Relaxed point defects in KCdB3O6 (C2/c)

Each is one defect in a periodic cell, named by the atoms that it adds and removes. Nearby atoms may have rearranged, and its site needn't be the most stable one. Unless it was free, the lattice is the bulk crystal's, which may come from another functional.

K in place of one O atom (B36Cd12K13O71, charge -1), relaxed in r2SCAN:
132
Lattice="-10.8043 -6.6378 0.0472 -10.8043 6.6378 0.0472 -0.0544 -6.6378 -11.9344" pbc="T T T"
O -17.11 -7.545 -11.189
O -2.929 -7.769 -11.143
O -10.011 -7.443 -11.037
B -12.404 -1.232 -10.952
O -11.628 -0.087 -10.89
O -15.292 -9.026 -10.778
O -8.179 -8.928 -10.813
B -15.846 -7.727 -10.828
B -8.723 -7.637 -10.763
O -11.767 -2.462 -10.813
O -9.623 -1.382 -10.656
B -10.228 -0.134 -10.667
K -10.776 -9.853 -10.602
Cd -3.737 -5.783 -10.489
Cd -18.23 -5.698 -10.519
B -10.381 -2.539 -10.527
B -6.86 -9.205 -10.406
O -15.025 -6.67 -10.443
O -7.905 -6.593 -10.369
O -20.419 -5.622 -10.409
O -17.159 -3.785 -10.357
Cd -10.884 -5.546 -10.338
K -7.159 -3.419 -10.307
B -14.028 -9.283 -10.235
O -9.816 -3.691 -10.211
K -14.489 -3.599 -10.236
O -13.5 -10.496 -10.125
O -6.09 -8.106 -10.006
B -6.572 -6.799 -10.028
B -13.736 -6.852 -9.941
O -13.289 -8.176 -9.79
O -5.803 -5.751 -9.718
O -12.986 -5.807 -9.609
K -0.882 -5.316 -8.712
O -18.042 -5.976 -8.273
O -3.279 -6.128 -8.166
O -10.475 -5.814 -8.029
O -6.717 -1.647 -8.024
B -17.196 -6.926 -7.882
O -10.696 -0.945 -7.944
O -10.239 -8.191 -7.78
B -13.555 -0.693 -7.841
B -9.731 -6.882 -7.737
B -11.916 -1.343 -7.686
O -14.372 -1.805 -7.596
K -9.232 -3.258 -7.478
B -9.488 -9.329 -7.392
O -8.395 -6.724 -7.381
O -15.937 -6.608 -7.361
Cd -5.367 -5.772 -7.396
O -20.806 -3.901 -7.393
O -6.406 -3.876 -7.366
K -16.676 -3.747 -7.431
B -5.934 -2.649 -7.438
K -12.703 -9.484 -7.281
Cd -12.551 -5.626 -7.302
B -13.579 -2.929 -7.296
O -14.092 -4.134 -7.219
O -12.191 -2.68 -7.209
B -7.603 -7.785 -6.962
O -4.668 -2.266 -6.953
B -15.041 -7.56 -6.899
O -18.993 -2.421 -6.882
Cd -9.081 0.512 -6.843
O -17.127 -0.986 -6.602
O -13.795 -7.286 -6.505
O -11.605 -5.708 -5.174
O -15.255 0.844 -5.228
O -2.633 -4.282 -5.076
B -13.968 1.053 -4.967
B -10.311 -5.525 -4.883
O -9.774 -4.235 -4.893
O -16.798 -4.103 -4.606
O -0.857 -2.758 -4.595
O -13.105 0.036 -4.581
O -9.49 -6.578 -4.511
Cd -16.121 -1.084 -4.501
B -12.187 2.668 -4.463
Cd -12.631 -7.46 -4.366
B -15.421 -3.984 -4.388
B -8.471 -3.948 -4.413
K -5.299 -3.242 -4.374
K -12.207 -3.008 -4.385
O -14.821 -2.806 -4.405
Cd -8.888 -0.647 -4.413
O -8.004 -2.732 -4.264
O -5.894 0.176 -4.291
K -19.74 -2.955 -4.24
B -6.663 1.352 -4.25
B -8.15 -6.376 -4.129
O -7.684 -5.068 -4.094
O -14.72 -5.144 -4.021
B -4.544 0.243 -4.033
B -11.864 0.285 -3.978
O -18.208 -0.791 -3.753
O -7.895 1.361 -3.821
O -11.504 1.635 -3.82
O -3.877 -0.872 -3.697
O -11.093 -0.71 -3.568
O -15.728 -0.957 -2.156
O -1.357 -0.896 -2.089
O -15.509 1.414 -1.961
O -11.896 -5.166 -1.854
O -8.616 -0.859 -1.921
B -11.392 -6.469 -1.785
B -15.009 0.116 -1.842
K -7.24 -3.106 -1.558
O -4.577 -2.908 -1.589
K -10.837 3.332 -1.563
O -10.038 -6.625 -1.486
B -11.129 -4.053 -1.497
K -14.37 -3.23 -1.544
Cd -17.855 -1.032 -1.451
B -7.901 0.184 -1.516
B -14.83 2.535 -1.48
O -8.169 3.758 -1.495
O -11.698 -2.866 -1.354
Cd -3.532 -1.01 -1.433
O -13.695 -0.024 -1.375
O -9.767 -4.261 -1.252
Cd -10.718 -0.9 -1.346
O -6.519 0.01 -1.272
B -7.65 2.554 -1.312
B -9.203 -5.546 -1.193
O -8.453 1.424 -1.184
O -6.256 2.373 -1.107
B -5.702 1.093 -1.017
O -18.709 0.93 -0.895
B -12.95 1.064 -0.931
O -13.549 2.327 -0.939
O -4.394 0.934 -0.74
O -11.684 0.93 -0.549

K in place of one O atom (B36Cd12K13O71, charge +2, atomic moments summing to 0.6 μB), loosely relaxed in r2SCAN:
132
Lattice="-10.8043 -6.6378 0.0472 -10.8043 6.6378 0.0472 -0.0544 -6.6378 -11.9344" pbc="T T T"
O -2.716 -7.559 -11.295
O -10.005 -7.629 -11.117
O -17.148 -7.513 -11.126
O -15.31 -8.973 -10.866
O -8.143 -9.066 -10.825
B -8.716 -7.792 -10.808
B -15.871 -7.694 -10.789
O -11.696 -2.368 -10.823
B -12.266 -1.094 -10.829
O -13.466 -10.447 -10.497
Cd -3.717 -5.714 -10.536
O -9.816 -3.789 -10.458
K -10.779 -10.175 -10.41
B -6.811 -9.29 -10.423
B -14.005 -9.244 -10.434
O -7.928 -6.717 -10.414
Cd -10.851 -5.701 -10.443
O -17.068 -3.851 -10.384
B -10.382 -2.601 -10.376
O -11.504 -0.029 -10.363
O -15.067 -6.653 -10.333
Cd -18.153 -5.723 -10.328
K -14.362 -3.485 -10.325
K -7.107 -3.451 -10.328
B -6.58 -6.873 -10.07
O -6.073 -8.173 -10.017
B -13.736 -6.856 -9.962
O -13.269 -8.171 -9.91
O -9.681 -1.499 -9.869
B -10.185 -0.198 -9.931
O -5.826 -5.81 -9.782
O -12.953 -5.816 -9.658
O -20.254 -5.77 -9.554
O -3.254 -5.721 -8.249
O -10.343 -5.623 -8.102
O -10.097 -7.982 -7.95
O -17.72 -5.701 -7.993
O -13.745 -1.427 -8.012
O -6.53 -1.409 -7.867
B -13.294 -0.121 -7.858
B -9.58 -6.678 -7.839
K -2.05 -3.458 -7.777
B -16.939 -6.721 -7.647
B -9.413 -9.122 -7.499
Cd -5.349 -5.665 -7.492
Cd -12.487 -5.549 -7.453
O -13.597 -3.718 -7.519
O -6.254 -3.715 -7.507
K -16.283 -3.437 -7.516
K -8.993 -3.251 -7.518
B -13.038 -2.524 -7.519
B -5.756 -2.496 -7.451
O -8.273 -6.562 -7.369
O -10.091 -10.246 -7.329
O -12.018 0.078 -7.318
Cd -9.046 1.08 -7.347
O -15.667 -6.492 -7.089
B -7.497 -7.671 -7.038
O -18.899 -2.304 -7.032
O -11.746 -2.282 -7.02
O -4.456 -2.206 -6.974
B -11.198 -0.995 -6.958
B -14.797 -7.533 -6.793
O -17.021 -0.908 -6.656
O -9.932 -0.817 -6.589
O -13.529 -7.297 -6.398
K -11.276 -8.243 -5.523
O -11.695 -5.478 -5.233
O -15.276 0.828 -5.234
O -8.371 1.086 -5.15
O -2.627 -4.324 -5.007
B -14.018 0.997 -4.897
B -10.417 -5.335 -4.846
O -17.223 -4.22 -4.829
O -9.817 -4.094 -4.835
B -7.091 1.195 -4.819
B -8.471 -3.922 -4.454
O -15.246 -2.912 -4.474
O -7.879 -2.752 -4.501
Cd -16.305 -1 -4.462
O -9.667 -6.446 -4.448
B -15.893 -4.049 -4.42
K -5.291 -3.325 -4.381
K -12.541 -2.914 -4.414
Cd -9.02 -0.931 -4.423
O -13.191 -0.001 -4.41
B -12.23 2.492 -4.377
O -6.416 0.083 -4.321
Cd -13.289 -6.457 -4.161
B -8.308 -6.342 -4.065
K -19.631 -3.142 -4.136
O -7.775 -5.06 -4.022
B -5.097 0.146 -3.952
O -15.267 -5.219 -3.931
B -11.895 0.185 -3.932
O -11.47 1.552 -3.798
O -4.331 -0.899 -3.652
O -18.421 -0.799 -3.717
O -11.105 -0.813 -3.624
O -1.46 -1.019 -2.532
O -11.96 -5.333 -2.16
O -15.849 -1.025 -2.188
O -8.612 -1.016 -2.081
B -11.51 -6.656 -1.989
O -15.572 1.319 -1.92
O -8.35 1.35 -1.867
B -15.093 0.014 -1.822
B -7.866 0.038 -1.753
O -11.798 -3.016 -1.66
B -11.273 -4.221 -1.616
K -7.293 -3.383 -1.495
K -14.503 -3.278 -1.488
O -4.591 -3.023 -1.522
B -7.608 2.465 -1.465
O -8.143 3.674 -1.544
O -10.292 -6.862 -1.367
Cd -17.921 -1.063 -1.353
Cd -3.574 -1.145 -1.416
B -14.847 2.417 -1.45
Cd -10.716 -1.143 -1.338
O -13.794 -0.175 -1.345
O -6.55 -0.123 -1.304
K -10.852 3.256 -1.342
B -9.471 -5.785 -0.991
O -10.025 -4.5 -1.049
B -12.983 0.895 -0.965
B -5.731 0.959 -1.009
O -13.543 2.179 -0.982
O -6.299 2.24 -1.014
O -4.422 0.806 -0.788
O -11.7 0.731 -0.652
O -19.006 0.695 -0.591

K in place of one Cd atom (B36Cd11K13O72, charge -1), loosely relaxed in r2SCAN:
132
Lattice="-10.8043 -6.6378 0.0472 -10.8043 6.6378 0.0472 -0.0544 -6.6378 -11.9344" pbc="T T T"
O -9.962 -7.561 -11.235
O -17.191 -7.494 -11.124
O -2.875 -7.562 -11.001
O -8.101 -8.973 -10.861
B -8.688 -7.704 -10.877
O -15.351 -8.951 -10.792
B -15.903 -7.665 -10.82
O -11.787 -2.354 -10.765
B -12.369 -1.079 -10.771
O -9.845 -3.738 -10.574
O -15.082 -6.595 -10.479
O -7.921 -6.618 -10.463
Cd -10.875 -5.649 -10.543
B -10.434 -2.56 -10.471
O -11.541 0.009 -10.493
B -14.019 -9.191 -10.397
Cd -18.14 -5.612 -10.399
Cd -3.765 -5.648 -10.358
O -13.501 -10.4 -10.337
K -10.808 -10.03 -10.327
B -6.816 -9.193 -10.335
K -14.405 -3.461 -10.313
K -7.163 -3.369 -10.323
O -17.071 -3.75 -10.223
O -13.242 -8.075 -10.08
B -13.741 -6.775 -10.108
B -10.207 -0.147 -10.107
B -6.619 -6.773 -9.976
O -9.697 -1.447 -10.045
O -6.123 -8.072 -9.866
O -12.988 -5.722 -9.802
O -20.271 -5.722 -9.745
O -5.893 -5.709 -9.629
O -10.382 -5.693 -8.293
O -17.77 -5.752 -8.104
O -3.284 -5.678 -8.073
O -10.184 -8.047 -7.985
B -9.672 -6.75 -7.911
O -6.666 -1.466 -7.859
B -17.003 -6.787 -7.758
O -13.867 -1.399 -7.77
B -13.346 -0.108 -7.73
O -10.054 -10.354 -7.571
K -9.131 -3.369 -7.61
B -9.489 -9.165 -7.516
Cd -12.509 -5.606 -7.501
O -13.653 -3.736 -7.539
B -13.114 -2.536 -7.465
O -15.689 -6.568 -7.355
O -8.365 -6.603 -7.43
K -16.35 -3.465 -7.439
K -1.938 -3.364 -7.405
B -5.903 -2.544 -7.385
O -12.001 0.041 -7.371
Cd -9.061 1.01 -7.435
Cd -5.398 -5.647 -7.333
O -6.437 -3.75 -7.336
O -11.78 -2.324 -7.068
B -7.604 -7.686 -7.002
B -14.819 -7.615 -7.044
O -18.997 -2.317 -6.964
O -4.584 -2.269 -7
B -11.208 -1.052 -7.026
O -13.524 -7.443 -6.877
O -9.921 -0.899 -6.712
O -6.331 -7.544 -6.637
O -11.564 -5.403 -5.486
O -8.237 0.93 -5.257
O -15.308 0.79 -5.141
B -10.329 -5.337 -5.048
O -9.667 -4.096 -4.985
O -17.161 -4.312 -4.857
B -14.006 0.898 -4.855
B -6.959 1.062 -4.898
O -13.4 2.148 -4.847
O -9.622 -6.454 -4.565
B -8.379 -3.943 -4.467
Cd -9.057 -1.005 -4.516
O -13.233 -0.217 -4.525
O -6.214 -0.019 -4.458
K -12.624 -3.25 -4.399
O -7.797 -2.764 -4.359
Cd -16.329 -1.029 -4.416
B -12.067 2.361 -4.384
O -11.49 3.522 -4.384
K -12.602 -7.487 -4.333
B -15.88 -4.11 -4.315
K -5.158 -3.299 -4.349
K -19.655 -3.151 -4.327
O -15.29 -2.93 -4.342
B -8.307 -6.367 -4.111
B -11.916 -0.07 -4.068
O -7.719 -5.101 -4.041
B -4.94 0.117 -3.879
O -11.411 1.207 -3.915
O -11.169 -1.141 -3.784
O -15.237 -5.205 -3.738
O -18.437 -0.825 -3.698
O -4.264 -0.926 -3.456
O -8.656 -0.86 -2.188
O -15.851 -0.935 -2.12
O -8.362 1.497 -1.951
O -11.974 -5.293 -1.76
B -15.083 0.111 -1.811
B -7.908 0.182 -1.837
O -15.562 1.42 -1.84
O -1.376 -1.031 -1.7
B -11.445 -6.58 -1.56
K -7.24 -3.112 -1.57
K -10.854 3.303 -1.56
K -14.538 -3.293 -1.488
O -11.864 -2.952 -1.477
Cd -10.738 -1.103 -1.474
B -7.631 2.594 -1.484
O -8.152 3.802 -1.54
B -11.273 -4.131 -1.44
Cd -17.966 -0.918 -1.4
O -13.748 -0.086 -1.441
O -10.068 -6.651 -1.275
Cd -3.549 -1.014 -1.311
O -6.613 -0.013 -1.343
B -14.828 2.504 -1.338
O -4.575 -2.949 -1.246
O -9.925 -4.276 -1.053
B -9.303 -5.527 -1.008
B -12.933 0.972 -1.047
O -13.493 2.247 -0.979
O -6.349 2.334 -0.968
B -5.802 1.043 -0.941
O -11.646 0.786 -0.763
O -18.801 1.015 -0.69
O -4.537 0.865 -0.575

Cd in place of one O atom (B36Cd13K12O71, charge +2), loosely relaxed in r2SCAN:
132
Lattice="-10.8043 -6.6378 0.0472 -10.8043 6.6378 0.0472 -0.0544 -6.6378 -11.9344" pbc="T T T"
O -17.137 -7.555 -11.105
O -10.003 -7.639 -11.112
O -2.799 -7.633 -11.132
O -8.123 -9.057 -10.857
O -15.294 -9.016 -10.876
B -8.7 -7.786 -10.841
B -15.856 -7.739 -10.784
O -11.735 -2.415 -10.757
B -12.319 -1.146 -10.749
O -13.424 -10.473 -10.608
B -13.965 -9.27 -10.515
O -7.912 -6.7 -10.49
Cd -3.725 -5.709 -10.522
K -10.728 -10.18 -10.425
B -6.796 -9.276 -10.439
Cd -10.832 -5.715 -10.406
O -17.05 -3.836 -10.376
O -9.829 -3.815 -10.397
K -7.153 -3.461 -10.364
O -11.537 -0.066 -10.354
O -15.052 -6.698 -10.332
Cd -18.11 -5.725 -10.348
K -14.357 -3.576 -10.284
B -10.408 -2.631 -10.34
B -6.575 -6.853 -10.105
O -13.208 -8.196 -10.033
O -6.065 -8.151 -10.037
B -13.705 -6.891 -10.013
B -10.197 -0.222 -9.974
O -9.695 -1.52 -9.883
O -5.833 -5.786 -9.801
O -20.246 -5.792 -9.655
O -12.939 -5.845 -9.694
O -3.322 -5.749 -8.242
O -17.694 -5.72 -8.019
O -10.432 -5.654 -8.008
K -2.039 -3.524 -7.911
O -13.838 -1.444 -7.867
O -6.6 -1.441 -7.864
B -13.366 -0.137 -7.815
B -16.941 -6.769 -7.686
B -9.71 -6.69 -7.607
O -10.112 -10.305 -7.504
Cd -5.409 -5.675 -7.476
O -6.386 -3.756 -7.498
O -13.615 -3.74 -7.451
K -16.311 -3.41 -7.531
K -9.064 -3.276 -7.48
B -5.843 -2.554 -7.487
O -10.313 -7.957 -7.385
O -8.347 -6.599 -7.36
Cd -12.578 -5.59 -7.449
B -13.08 -2.534 -7.443
Cd -9.029 1.071 -7.419
B -9.525 -9.142 -7.335
O -12.066 0.078 -7.343
O -15.638 -6.587 -7.194
O -4.512 -2.315 -7.089
B -14.79 -7.664 -6.967
B -7.569 -7.696 -6.993
O -18.976 -2.325 -6.982
O -11.77 -2.272 -6.999
B -11.231 -0.975 -6.977
O -6.285 -7.554 -6.671
O -13.483 -7.474 -6.725
O -9.961 -0.789 -6.623
Cd -11.806 -8.338 -5.452
O -11.699 -6.003 -5.194
O -2.724 -4.14 -5.156
O -15.278 0.881 -5.241
O -8.301 1.122 -5.224
O -17.146 -4.201 -4.858
B -14.03 1.183 -4.917
B -7.022 1.216 -4.892
B -10.445 -5.668 -4.786
O -10.023 -4.358 -4.754
B -12.268 2.871 -4.709
O -8.182 -2.83 -4.558
O -15.148 -2.914 -4.478
Cd -16.199 -0.985 -4.464
Cd -9.029 -0.843 -4.463
O -9.594 -6.693 -4.416
B -15.817 -4.04 -4.445
B -8.677 -4.036 -4.433
K -5.448 -3.281 -4.434
K -12.445 -2.604 -4.358
O -6.345 0.075 -4.44
O -13.151 0.272 -4.349
K -19.682 -3.095 -4.165
O -11.462 1.967 -4.066
B -8.26 -6.431 -4.021
O -15.211 -5.227 -3.964
O -7.869 -5.098 -3.998
B -5.035 0.129 -4.034
B -11.839 0.589 -3.986
Cd -13.236 -6.357 -3.71
O -4.273 -0.907 -3.696
O -18.276 -0.807 -3.651
O -11.019 -0.369 -3.6
O -15.731 -1.088 -2.171
O -11.862 -5.303 -2.052
O -8.555 -1 -2.132
O -1.475 -0.986 -2.108
O -15.517 1.263 -1.964
O -8.289 1.362 -1.909
O -11.644 -2.95 -1.785
B -15.006 -0.025 -1.819
B -7.805 0.053 -1.809
B -11.454 -6.626 -1.72
B -11.132 -4.152 -1.639
O -4.625 -3.07 -1.605
K -14.396 -3.295 -1.49
K -7.297 -3.347 -1.531
B -14.84 2.386 -1.498
B -7.548 2.477 -1.502
O -8.092 3.682 -1.531
Cd -10.671 -1.014 -1.384
O -6.482 -0.114 -1.377
K -10.818 3.305 -1.368
Cd -3.634 -1.241 -1.268
Cd -17.822 -1.071 -1.347
O -13.717 -0.168 -1.298
O -10.204 -6.801 -1.177
O -9.887 -4.426 -1.074
B -5.665 0.968 -1.074
O -6.223 2.248 -1.086
B -9.343 -5.716 -0.952
B -12.939 0.938 -0.953
O -13.545 2.203 -0.987
O -4.359 0.797 -0.825
O -11.647 0.823 -0.65
O -18.862 0.762 -0.633

Cd in place of one O atom (B36Cd13K12O71, charge +4), loosely relaxed in r2SCAN:
132
Lattice="-10.8043 -6.6378 0.0472 -10.8043 6.6378 0.0472 -0.0544 -6.6378 -11.9344" pbc="T T T"
O -2.737 -7.414 -11.318
O -9.988 -7.515 -11.056
O -17.228 -7.583 -11.048
O -8.131 -8.961 -10.856
B -8.674 -7.673 -10.851
B -12.272 -0.948 -10.872
O -15.353 -8.995 -10.799
B -15.932 -7.717 -10.783
O -11.741 -2.228 -10.804
O -13.426 -10.376 -10.585
O -7.832 -6.597 -10.606
K -10.722 -10.077 -10.526
B -14.011 -9.191 -10.466
B -6.795 -9.201 -10.508
O -15.122 -6.633 -10.477
Cd -3.687 -5.596 -10.531
O -17.065 -3.77 -10.452
O -11.474 0.133 -10.507
Cd -18.095 -5.663 -10.383
Cd -10.932 -5.625 -10.403
K -14.367 -3.445 -10.362
K -7.225 -3.468 -10.31
B -6.513 -6.789 -10.199
O -9.936 -3.69 -10.247
B -10.477 -2.49 -10.235
O -6.021 -8.093 -10.138
B -13.794 -6.788 -10.079
O -13.28 -8.094 -10.015
O -5.755 -5.741 -9.853
B -10.235 -0.069 -9.901
O -13.053 -5.729 -9.758
O -9.806 -1.38 -9.69
O -20.278 -5.663 -9.465
O -3.295 -5.768 -8.253
O -17.58 -5.823 -8.112
O -10.67 -5.743 -8.068
K -2.014 -3.458 -7.959
O -13.953 -1.474 -7.854
O -6.599 -1.539 -7.856
B -16.834 -6.899 -7.832
B -13.39 -0.201 -7.845
K -16.463 -3.317 -7.672
B -10.006 -6.773 -7.583
O -15.49 -6.766 -7.511
Cd -5.408 -5.782 -7.49
O -13.847 -3.794 -7.461
B -5.879 -2.685 -7.467
Cd -8.803 0.367 -7.474
O -8.628 -6.774 -7.435
Cd -12.799 -5.646 -7.432
O -6.447 -3.874 -7.439
K -9.167 -3.543 -7.436
B -13.255 -2.617 -7.448
O -12.052 -0.074 -7.431
B -14.747 -7.851 -7.085
O -10.7 -7.917 -7.1
O -4.534 -2.468 -7.087
O -11.926 -2.432 -7.025
B -11.318 -1.176 -6.985
O -13.455 -7.673 -6.768
B -7.917 -7.727 -6.727
O -6.597 -7.593 -6.556
O -10.074 -1.064 -6.51
B -10.071 -8.803 -6.293
O -19.51 -2.202 -6.18
O -10.968 -9.61 -5.522
O -2.22 -4.231 -5.37
O -8.201 0.832 -5.34
O -15.032 0.948 -5.311
B -6.891 1.008 -5.155
O -17.161 -4.338 -5.097
B -11.675 2.528 -5.068
B -13.754 1.167 -5.024
O -11.936 -5.72 -4.933
O -6.071 -0.096 -4.873
Cd -12.58 -7.886 -4.781
B -10.61 -5.563 -4.688
O -10.033 -4.303 -4.685
B -15.85 -4.038 -4.715
O -15.085 -5.22 -4.515
K -5.392 -3.313 -4.48
O -15.309 -2.863 -4.531
Cd -16.328 -0.887 -4.463
B -4.758 0.077 -4.516
O -9.806 -6.672 -4.397
B -8.669 -4.112 -4.353
O -8.061 -2.95 -4.437
K -12.456 -2.654 -4.379
Cd -8.943 -1.024 -4.365
O -12.968 0.227 -4.366
O -11.011 1.621 -4.319
O -3.903 -0.847 -4.059
B -8.45 -6.534 -3.971
B -11.627 0.37 -4.033
O -7.954 -5.235 -3.93
K -19.431 -3.464 -3.855
O -18.494 -0.938 -3.604
O -10.94 -0.633 -3.521
Cd -13.476 -5.54 -3.161
O -1.312 -1.002 -2.476
O -15.802 -0.949 -2.257
O -15.493 1.384 -2.083
O -11.749 -5.35 -1.956
O -8.398 -1.026 -2.029
B -11.288 -6.696 -1.926
B -15.033 0.088 -1.904
O -4.517 -2.966 -1.793
B -7.625 0.028 -1.775
O -8.151 1.323 -1.739
O -11.605 -2.996 -1.645
O -6.23 -0.092 -1.584
B -14.764 2.474 -1.634
B -11.052 -4.179 -1.538
K -7.186 -3.41 -1.546
O -10.047 -6.87 -1.381
K -14.371 -2.929 -1.384
Cd -3.449 -1.227 -1.409
O -13.761 -0.105 -1.361
O -4.067 0.917 -1.384
B -5.424 1.021 -1.41
B -7.395 2.442 -1.38
Cd -17.835 -1.101 -1.336
Cd -10.568 -1.027 -1.311
O -6.004 2.272 -1.264
K -10.688 3.294 -1.226
O -7.989 3.609 -1.23
O -13.487 2.263 -1.105
B -9.26 -5.764 -0.983
O -9.806 -4.474 -1.015
B -12.933 0.969 -1.027
O -11.653 0.817 -0.692
O -18.803 0.727 -0.583

Cd in place of one O atom (B36Cd13K12O71, charge -2), loosely relaxed in r2SCAN:
132
Lattice="-10.8043 -6.6378 0.0472 -10.8043 6.6378 0.0472 -0.0544 -6.6378 -11.9344" pbc="T T T"
O -13.545 -1.45 -11.323
O -11.465 -0.312 -11.331
O -17.091 -7.481 -11.181
B -12.231 -1.461 -11.181
O -9.765 -7.252 -11.092
O -8.033 -8.824 -10.866
O -20.354 -5.646 -10.895
B -10.124 -0.2 -10.949
O -15.271 -8.936 -10.804
B -15.821 -7.649 -10.827
B -8.491 -7.504 -10.791
O -11.522 -2.627 -10.842
Cd -18.204 -5.667 -10.579
B -10.139 -2.612 -10.562
O -9.473 -1.392 -10.615
O -17.107 -3.789 -10.474
O -13.441 -10.411 -10.357
K -10.721 -9.842 -10.4
B -6.748 -9.193 -10.435
O -14.998 -6.595 -10.426
O -7.597 -6.526 -10.37
B -13.969 -9.214 -10.339
Cd -10.844 -5.456 -10.341
K -14.463 -3.667 -10.288
O -9.517 -3.736 -10.256
K -6.882 -3.554 -10.287
Cd -3.291 -6.013 -10.145
B -13.687 -6.803 -9.977
O -5.946 -8.183 -9.887
O -13.233 -8.112 -9.857
B -6.314 -6.837 -9.885
O -12.919 -5.764 -9.656
O -5.499 -5.872 -9.456
Cd -11.756 0.536 -8.726
O -17.916 -5.773 -8.291
O -10.491 -5.525 -8.009
B -17.15 -6.77 -7.857
O -6.765 -1.47 -7.928
O -10.31 -7.882 -7.772
B -9.756 -6.604 -7.722
O -14.063 -3.915 -7.547
O -6.446 -3.753 -7.456
K -16.648 -3.447 -7.462
Cd -9.343 0.925 -7.52
O -15.863 -6.518 -7.353
O -8.413 -6.472 -7.372
K -9.184 -3.21 -7.438
K -2.037 -3.175 -7.403
B -5.981 -2.522 -7.439
B -9.624 -9.009 -7.277
Cd -12.618 -5.538 -7.335
O -14.173 -1.535 -7.256
Cd -5.316 -5.611 -7.191
B -13.497 -2.763 -7.246
O -10.207 -10.166 -7.111
O -8.265 -8.819 -6.958
B -7.648 -7.569 -6.975
O -4.695 -2.2 -6.972
B -13.283 -0.478 -6.971
B -15.005 -7.525 -6.933
O -12.139 -2.678 -6.875
O -6.364 -7.476 -6.661
O -13.734 -7.309 -6.587
B -11.751 -1.308 -6.649
O -13.793 0.772 -6.649
O -10.515 -1.056 -6.26
O -8.187 0.742 -5.344
O -11.8 -5.717 -5.158
B -14.063 1.035 -5.138
O -15.463 0.976 -4.976
B -10.497 -5.568 -4.885
O -17.184 -4.4 -4.874
O -2.728 -4.248 -4.917
B -6.933 0.943 -4.942
O -9.955 -4.283 -4.817
O -9.663 -6.65 -4.627
Cd -12.728 -7.596 -4.452
B -8.608 -4.058 -4.468
O -8.083 -2.847 -4.466
O -6.115 -0.097 -4.493
B -15.898 -4.12 -4.365
K -19.777 -3.297 -4.42
K -5.358 -3.223 -4.358
O -15.341 -2.93 -4.391
O -0.885 -2.833 -4.366
Cd -9.261 -0.996 -4.417
Cd -16.222 -0.947 -4.412
O -13.321 -0.003 -4.393
B -12.27 2.604 -4.368
B -8.337 -6.484 -4.181
O -7.843 -5.179 -4.148
K -12.571 -3.154 -4.138
B -4.819 0.119 -4.014
B -12.052 0.197 -3.904
O -11.541 1.508 -3.866
O -15.193 -5.201 -3.817
O -18.4 -0.9 -3.788
O -4.024 -0.905 -3.71
O -11.301 -0.826 -3.451
O -8.606 -0.886 -2.184
O -1.35 -0.774 -2.248
O -15.655 -1.007 -2.076
O -8.233 1.455 -2.024
B -11.364 -6.376 -1.903
O -11.867 -5.066 -1.872
B -7.809 0.134 -1.875
B -14.948 0.081 -1.757
O -15.498 1.357 -1.817
O -9.99 -6.535 -1.688
O -4.548 -2.937 -1.659
K -10.806 3.451 -1.701
K -7.194 -3.103 -1.583
O -8.033 3.744 -1.554
B -11.081 -3.983 -1.454
Cd -17.823 -0.974 -1.483
Cd -3.477 -1.041 -1.473
B -14.79 2.516 -1.505
B -7.505 2.539 -1.517
O -6.522 -0.087 -1.376
B -9.157 -5.482 -1.274
O -9.707 -4.181 -1.332
K -14.384 -3.403 -1.327
Cd -10.677 -0.892 -1.29
O -13.623 -0.027 -1.297
O -11.668 -2.824 -1.191
O -13.463 2.351 -1.052
O -18.645 0.989 -1.049
B -12.87 1.093 -0.958
O -6.236 2.251 -0.978
B -5.693 0.952 -0.933
O -11.591 0.992 -0.577
O -4.45 0.743 -0.52
